Relaxed structures from a DFT study of CH3CHCHC(CH3)O adsorbed on Al-terminated RuAl(100)

They can include metastable forms and reference structures, such as a clean host or a free molecule. Learned potentials proposed many of the starting structures, and made any amorphous part.

A slab (Al48C5H8ORu36), relaxed in rev-vdW-DF2 with the first 48 atoms held:
98
Lattice="10.7907 0 0 -4.1503 9.9606 0 0 0 25" pbc="T T F"
Al 0 0 6
Al 4.15 0.83 6
Al 8.3 1.66 6
Al 1.66 2.49 6
Al 5.81 3.32 6
Al -0.83 4.15 6
Al 3.32 4.98 6
Al 7.471 5.81 6
Al 0.83 6.64 6
Al 4.98 7.471 6
Al -1.66 8.3 6
Al 2.49 9.131 6
Ru 2.075 0.415 7.496
Ru 6.225 1.245 7.496
Ru -0.415 2.075 7.496
Ru 3.735 2.905 7.496
Ru 7.886 3.735 7.496
Ru 1.245 4.565 7.496
Ru 5.395 5.395 7.496
Ru -1.245 6.225 7.496
Ru 2.905 7.056 7.496
Ru 7.055 7.886 7.496
Ru 0.415 8.716 7.496
Ru 4.565 9.546 7.496
Al 0 0 8.993
Al 4.15 0.83 8.993
Al 8.3 1.66 8.993
Al 1.66 2.49 8.993
Al 5.81 3.32 8.993
Al -0.83 4.15 8.993
Al 3.32 4.98 8.993
Al 7.471 5.81 8.993
Al 0.83 6.64 8.993
Al 4.98 7.471 8.993
Al -1.66 8.3 8.993
Al 2.49 9.131 8.993
Ru 2.075 0.415 10.489
Ru 6.225 1.245 10.489
Ru -0.415 2.075 10.489
Ru 3.735 2.905 10.489
Ru 7.886 3.735 10.489
Ru 1.245 4.565 10.489
Ru 5.395 5.395 10.489
Ru -1.245 6.225 10.489
Ru 2.905 7.056 10.489
Ru 7.055 7.886 10.489
Ru 0.415 8.716 10.489
Ru 4.565 9.546 10.489
Al 0.006 0.007 11.985
Al 4.141 0.831 11.988
Al 8.316 1.662 11.983
Al 1.647 2.483 11.983
Al 5.805 3.329 11.965
Al -0.83 4.141 11.974
Al 3.317 4.977 11.975
Al 7.472 5.802 11.968
Al 0.835 6.645 11.972
Al 4.976 7.483 11.973
Al -1.659 8.31 11.972
Al 2.497 9.113 11.98
Ru 6.236 1.235 13.456
Ru 3.73 2.886 13.537
Ru 7.89 3.714 13.542
Ru 1.24 4.569 13.526
Ru 5.395 5.403 13.513
Ru -1.246 6.222 13.513
Ru 2.905 7.06 13.547
Ru 7.063 7.88 13.518
Ru 0.424 8.732 13.518
Ru 4.547 9.568 13.547
Ru 2.107 0.423 13.56
Ru -0.447 2.069 13.566
Al 5.809 3.3 14.75
Al 1.648 2.488 14.803
Al -0.834 4.151 14.807
Al 3.326 4.967 14.79
Al 7.47 5.796 14.787
Al 0.822 6.665 14.789
Al 4.981 7.489 14.781
Al -1.64 8.303 14.791
Al -4.142 9.956 14.783
Al 2.466 9.15 14.901
Al 4.238 0.83 15.01
Al 8.229 1.656 15.002
O 7.814 1.422 16.773
C 4.818 0.764 16.986
C 7.353 0.245 17.205
H 5.116 1.81 17.201
H 5.131 9.227 17.231
C 1.862 9.848 17.187
H 1.656 8.864 17.63
H -0.829 9.287 17.675
H 2.805 1.016 17.808
C 3.674 0.347 17.918
C 4.227 9.315 17.857
H 3.835 8.313 18.078
H 4.539 9.787 18.805
H 3.966 0.344 18.983

A slab (Al48C5H8ORu36), relaxed in rev-vdW-DF2 with the first 48 atoms held:
98
Lattice="10.7907 0 0 -4.1503 9.9606 0 0 0 25" pbc="T T F"
Al 0 0 6
Al 4.15 0.83 6
Al 8.3 1.66 6
Al 1.66 2.49 6
Al 5.81 3.32 6
Al -0.83 4.15 6
Al 3.32 4.98 6
Al 7.471 5.81 6
Al 0.83 6.64 6
Al 4.98 7.471 6
Al -1.66 8.3 6
Al 2.49 9.131 6
Ru 2.075 0.415 7.496
Ru 6.225 1.245 7.496
Ru -0.415 2.075 7.496
Ru 3.735 2.905 7.496
Ru 7.886 3.735 7.496
Ru 1.245 4.565 7.496
Ru 5.395 5.395 7.496
Ru -1.245 6.225 7.496
Ru 2.905 7.056 7.496
Ru 7.055 7.886 7.496
Ru 0.415 8.716 7.496
Ru 4.565 9.546 7.496
Al 0 0 8.993
Al 4.15 0.83 8.993
Al 8.3 1.66 8.993
Al 1.66 2.49 8.993
Al 5.81 3.32 8.993
Al -0.83 4.15 8.993
Al 3.32 4.98 8.993
Al 7.471 5.81 8.993
Al 0.83 6.64 8.993
Al 4.98 7.471 8.993
Al -1.66 8.3 8.993
Al 2.49 9.131 8.993
Ru 2.075 0.415 10.489
Ru 6.225 1.245 10.489
Ru -0.415 2.075 10.489
Ru 3.735 2.905 10.489
Ru 7.886 3.735 10.489
Ru 1.245 4.565 10.489
Ru 5.395 5.395 10.489
Ru -1.245 6.225 10.489
Ru 2.905 7.056 10.489
Ru 7.055 7.886 10.489
Ru 0.415 8.716 10.489
Ru 4.565 9.546 10.489
Al 10.783 0 11.99
Al 4.163 0.831 11.984
Al 8.288 1.653 11.982
Al 1.656 2.498 11.967
Al 5.809 3.311 11.973
Al -0.832 4.147 11.975
Al 3.321 4.97 11.968
Al 7.475 5.816 11.971
Al 0.826 6.651 11.972
Al 4.982 7.481 11.972
Al -1.655 8.287 11.981
Al 2.498 9.138 11.984
Ru 2.085 0.41 13.466
Ru -0.42 2.054 13.536
Ru 3.738 2.883 13.546
Ru 7.879 3.739 13.523
Ru 1.244 4.572 13.514
Ru 5.395 5.392 13.512
Ru -1.247 6.232 13.545
Ru 2.913 7.05 13.516
Ru 7.064 7.904 13.522
Ru 0.399 8.734 13.541
Ru 6.196 1.24 13.56
Ru 4.598 9.553 13.561
Al 8.289 1.658 14.802
Al 1.655 2.474 14.762
Al 5.806 3.32 14.806
Al -0.825 4.137 14.785
Al 3.319 4.966 14.788
Al 7.463 5.833 14.787
Al 0.831 6.658 14.78
Al 5 7.472 14.79
Al 2.498 9.127 14.78
Al -1.682 8.324 14.899
Al 0.089 0.001 15.019
Al 4.089 0.819 14.998
O 3.737 0.558 16.775
H 1.625 1.955 17.044
C -3.454 9.911 16.998
H 0.994 8.342 17.241
C -2.26 9.018 17.181
C -0.912 9.36 17.21
H 6.495 9.417 17.519
C 0.878 1.343 17.602
H -0.07 1.903 17.602
H -2.467 8.03 17.607
C 0.091 8.447 17.867
H -0.321 7.452 18.088
H 1.271 1.314 18.635
H 0.412 8.911 18.815

A slab (Al48C5H8ORu36), relaxed in rev-vdW-DF2 with the first 48 atoms held:
98
Lattice="10.7907 0 0 -4.1503 9.9606 0 0 0 25" pbc="T T F"
Al 0 0 6
Al 4.15 0.83 6
Al 8.3 1.66 6
Al 1.66 2.49 6
Al 5.81 3.32 6
Al -0.83 4.15 6
Al 3.32 4.98 6
Al 7.471 5.81 6
Al 0.83 6.64 6
Al 4.98 7.471 6
Al -1.66 8.3 6
Al 2.49 9.131 6
Ru 2.075 0.415 7.496
Ru 6.225 1.245 7.496
Ru -0.415 2.075 7.496
Ru 3.735 2.905 7.496
Ru 7.886 3.735 7.496
Ru 1.245 4.565 7.496
Ru 5.395 5.395 7.496
Ru -1.245 6.225 7.496
Ru 2.905 7.056 7.496
Ru 7.055 7.886 7.496
Ru 0.415 8.716 7.496
Ru 4.565 9.546 7.496
Al 0 0 8.993
Al 4.15 0.83 8.993
Al 8.3 1.66 8.993
Al 1.66 2.49 8.993
Al 5.81 3.32 8.993
Al -0.83 4.15 8.993
Al 3.32 4.98 8.993
Al 7.471 5.81 8.993
Al 0.83 6.64 8.993
Al 4.98 7.471 8.993
Al -1.66 8.3 8.993
Al 2.49 9.131 8.993
Ru 2.075 0.415 10.489
Ru 6.225 1.245 10.489
Ru -0.415 2.075 10.489
Ru 3.735 2.905 10.489
Ru 7.886 3.735 10.489
Ru 1.245 4.565 10.489
Ru 5.395 5.395 10.489
Ru -1.245 6.225 10.489
Ru 2.905 7.056 10.489
Ru 7.055 7.886 10.489
Ru 0.415 8.716 10.489
Ru 4.565 9.546 10.489
Al 0.002 0.005 11.968
Al 4.154 0.836 11.977
Al 8.304 1.667 11.977
Al 1.675 2.49 11.985
Al 5.808 3.318 11.982
Al -0.838 4.159 11.989
Al 3.311 4.97 11.979
Al 7.469 5.806 11.973
Al 0.829 6.629 11.973
Al 4.982 7.468 11.964
Al -1.66 8.302 11.974
Al 2.487 9.134 11.965
Ru 2.074 0.428 13.531
Ru 6.24 1.246 13.538
Ru -0.39 2.108 13.501
Ru 7.901 3.735 13.544
Ru 1.22 4.532 13.538
Ru 5.385 5.396 13.526
Ru -1.245 6.215 13.527
Ru 2.906 7.057 13.517
Ru 7.051 7.89 13.523
Ru 0.42 8.713 13.519
Ru 4.561 9.544 13.514
Ru 3.716 2.898 13.564
Al -0.014 0.034 14.765
Al 4.149 0.825 14.799
Al 8.36 1.668 14.81
Al 5.816 3.323 14.794
Al 3.289 4.976 14.793
Al 7.47 5.81 14.788
Al 0.83 6.617 14.778
Al 4.981 7.473 14.796
Al -1.659 8.299 14.78
Al 2.493 9.129 14.798
Al 1.645 2.487 15.021
Al -0.84 4.152 15.048
O 1.48 2.394 16.802
C -0.82 4.142 17.102
H 0.139 4.66 17.311
H -2.022 5.952 17.384
H -3.347 9.798 17.36
C 0.383 1.962 17.463
H 7.842 4.432 17.502
C -0.726 2.746 17.592
C -1.978 4.907 17.739
C 0.524 0.612 18.104
H 9.222 2.334 18.16
H 10.393 0.299 18.611
H 1.349 0.627 18.836
H -1.905 4.947 18.842

A slab (Al48C5H8ORu36), relaxed in rev-vdW-DF2 with the first 48 atoms held:
98
Lattice="10.7907 0 0 -4.1503 9.9606 0 0 0 25" pbc="T T F"
Al 0 0 6
Al 4.15 0.83 6
Al 8.3 1.66 6
Al 1.66 2.49 6
Al 5.81 3.32 6
Al -0.83 4.15 6
Al 3.32 4.98 6
Al 7.471 5.81 6
Al 0.83 6.64 6
Al 4.98 7.471 6
Al -1.66 8.3 6
Al 2.49 9.131 6
Ru 2.075 0.415 7.496
Ru 6.225 1.245 7.496
Ru -0.415 2.075 7.496
Ru 3.735 2.905 7.496
Ru 7.886 3.735 7.496
Ru 1.245 4.565 7.496
Ru 5.395 5.395 7.496
Ru -1.245 6.225 7.496
Ru 2.905 7.056 7.496
Ru 7.055 7.886 7.496
Ru 0.415 8.716 7.496
Ru 4.565 9.546 7.496
Al 0 0 8.993
Al 4.15 0.83 8.993
Al 8.3 1.66 8.993
Al 1.66 2.49 8.993
Al 5.81 3.32 8.993
Al -0.83 4.15 8.993
Al 3.32 4.98 8.993
Al 7.471 5.81 8.993
Al 0.83 6.64 8.993
Al 4.98 7.471 8.993
Al -1.66 8.3 8.993
Al 2.49 9.131 8.993
Ru 2.075 0.415 10.489
Ru 6.225 1.245 10.489
Ru -0.415 2.075 10.489
Ru 3.735 2.905 10.489
Ru 7.886 3.735 10.489
Ru 1.245 4.565 10.489
Ru 5.395 5.395 10.489
Ru -1.245 6.225 10.489
Ru 2.905 7.056 10.489
Ru 7.055 7.886 10.489
Ru 0.415 8.716 10.489
Ru 4.565 9.546 10.489
Al 0.002 0.004 11.975
Al 4.146 0.839 11.989
Al 8.298 1.653 11.972
Al 1.661 2.505 11.983
Al 5.802 3.315 11.972
Al -0.821 4.153 11.974
Al 3.316 4.971 11.985
Al 7.479 5.812 11.968
Al 0.835 6.625 11.983
Al 4.967 7.47 11.973
Al -1.67 8.302 11.965
Al 2.509 9.131 11.98
Ru 2.091 0.427 13.538
Ru 6.213 1.23 13.518
Ru -0.421 2.078 13.526
Ru 7.888 3.737 13.513
Ru 5.403 5.39 13.518
Ru -1.224 6.229 13.541
Ru 2.877 7.063 13.547
Ru 7.048 7.883 13.513
Ru 0.428 8.71 13.456
Ru 4.561 9.544 13.547
Ru 3.741 2.872 13.561
Ru 1.238 4.596 13.565
Al 0.015 0 14.79
Al 8.275 1.658 14.789
Al 1.658 2.502 14.804
Al 5.816 3.301 14.791
Al -0.832 4.153 14.807
Al 3.327 4.974 14.783
Al 7.483 5.816 14.787
Al 4.963 7.462 14.781
Al -1.641 8.309 14.75
Al 2.463 9.145 14.902
Al 4.185 0.748 15.011
Al 0.805 6.707 15
O 0.856 7.179 16.772
C 4.475 0.239 16.987
H 3.408 6.643 17.229
C 1.769 8.052 17.205
C 1.591 9.428 17.187
H -0.528 9.526 17.206
H 6.571 0.032 17.632
H 5.239 2.171 17.669
H 3.48 2.005 17.812
C 4.43 1.457 17.917
C 2.981 7.443 17.858
H 3.759 8.186 18.082
H 2.664 6.97 18.802
H 4.55 1.19 18.983

A slab (Al48C5H8ORu36), relaxed in rev-vdW-DF2 with the first 48 atoms held:
98
Lattice="10.7907 0 0 -4.1503 9.9606 0 0 0 25" pbc="T T F"
Al 0 0 6
Al 4.15 0.83 6
Al 8.3 1.66 6
Al 1.66 2.49 6
Al 5.81 3.32 6
Al -0.83 4.15 6
Al 3.32 4.98 6
Al 7.471 5.81 6
Al 0.83 6.64 6
Al 4.98 7.471 6
Al -1.66 8.3 6
Al 2.49 9.131 6
Ru 2.075 0.415 7.496
Ru 6.225 1.245 7.496
Ru -0.415 2.075 7.496
Ru 3.735 2.905 7.496
Ru 7.886 3.735 7.496
Ru 1.245 4.565 7.496
Ru 5.395 5.395 7.496
Ru -1.245 6.225 7.496
Ru 2.905 7.056 7.496
Ru 7.055 7.886 7.496
Ru 0.415 8.716 7.496
Ru 4.565 9.546 7.496
Al 0 0 8.993
Al 4.15 0.83 8.993
Al 8.3 1.66 8.993
Al 1.66 2.49 8.993
Al 5.81 3.32 8.993
Al -0.83 4.15 8.993
Al 3.32 4.98 8.993
Al 7.471 5.81 8.993
Al 0.83 6.64 8.993
Al 4.98 7.471 8.993
Al -1.66 8.3 8.993
Al 2.49 9.131 8.993
Ru 2.075 0.415 10.489
Ru 6.225 1.245 10.489
Ru -0.415 2.075 10.489
Ru 3.735 2.905 10.489
Ru 7.886 3.735 10.489
Ru 1.245 4.565 10.489
Ru 5.395 5.395 10.489
Ru -1.245 6.225 10.489
Ru 2.905 7.056 10.489
Ru 7.055 7.886 10.489
Ru 0.415 8.716 10.489
Ru 4.565 9.546 10.489
Al 0.002 0.001 11.973
Al 4.144 0.842 11.985
Al 8.291 1.656 11.974
Al 1.663 2.496 11.977
Al 5.805 3.308 11.978
Al -0.826 4.148 11.967
Al 3.319 4.976 11.982
Al 7.468 5.809 11.964
Al 0.834 6.646 11.977
Al 4.977 7.467 11.972
Al -1.655 8.304 11.969
Al 2.501 9.127 11.989
Ru 2.088 0.418 13.53
Ru 6.205 1.21 13.537
Ru -0.421 2.078 13.524
Ru 7.887 3.736 13.52
Ru 1.241 4.578 13.538
Ru 5.399 5.386 13.525
Ru -1.244 6.221 13.516
Ru 2.899 7.071 13.542
Ru 7.062 7.882 13.518
Ru 0.436 8.75 13.506
Ru 4.557 9.542 13.526
Ru 3.735 2.883 13.563
Al 8.277 1.651 14.781
Al 1.655 2.487 14.799
Al 5.818 3.289 14.789
Al -0.832 4.152 14.8
Al 3.321 4.987 14.793
Al 7.473 5.81 14.795
Al 0.817 6.697 14.809
Al 4.98 7.473 14.785
Al -1.627 8.301 14.764
Al 6.639 9.958 14.781
Al 4.155 0.812 15.019
Al 2.498 9.132 15.052
O 4.133 0.631 16.797
C 2.529 9.152 17.098
H 8.151 0.809 17.283
H 3.273 8.375 17.358
H -2.062 8.954 17.407
H 6.448 1.338 17.46
C 0.045 9.435 17.494
C 1.198 8.718 17.618
C 7.155 0.525 17.686
H 1.136 7.796 18.205
C -1.245 9.04 18.153
H -1.159 8.089 18.693
H 7.268 0.482 18.784
H -1.568 9.826 18.857
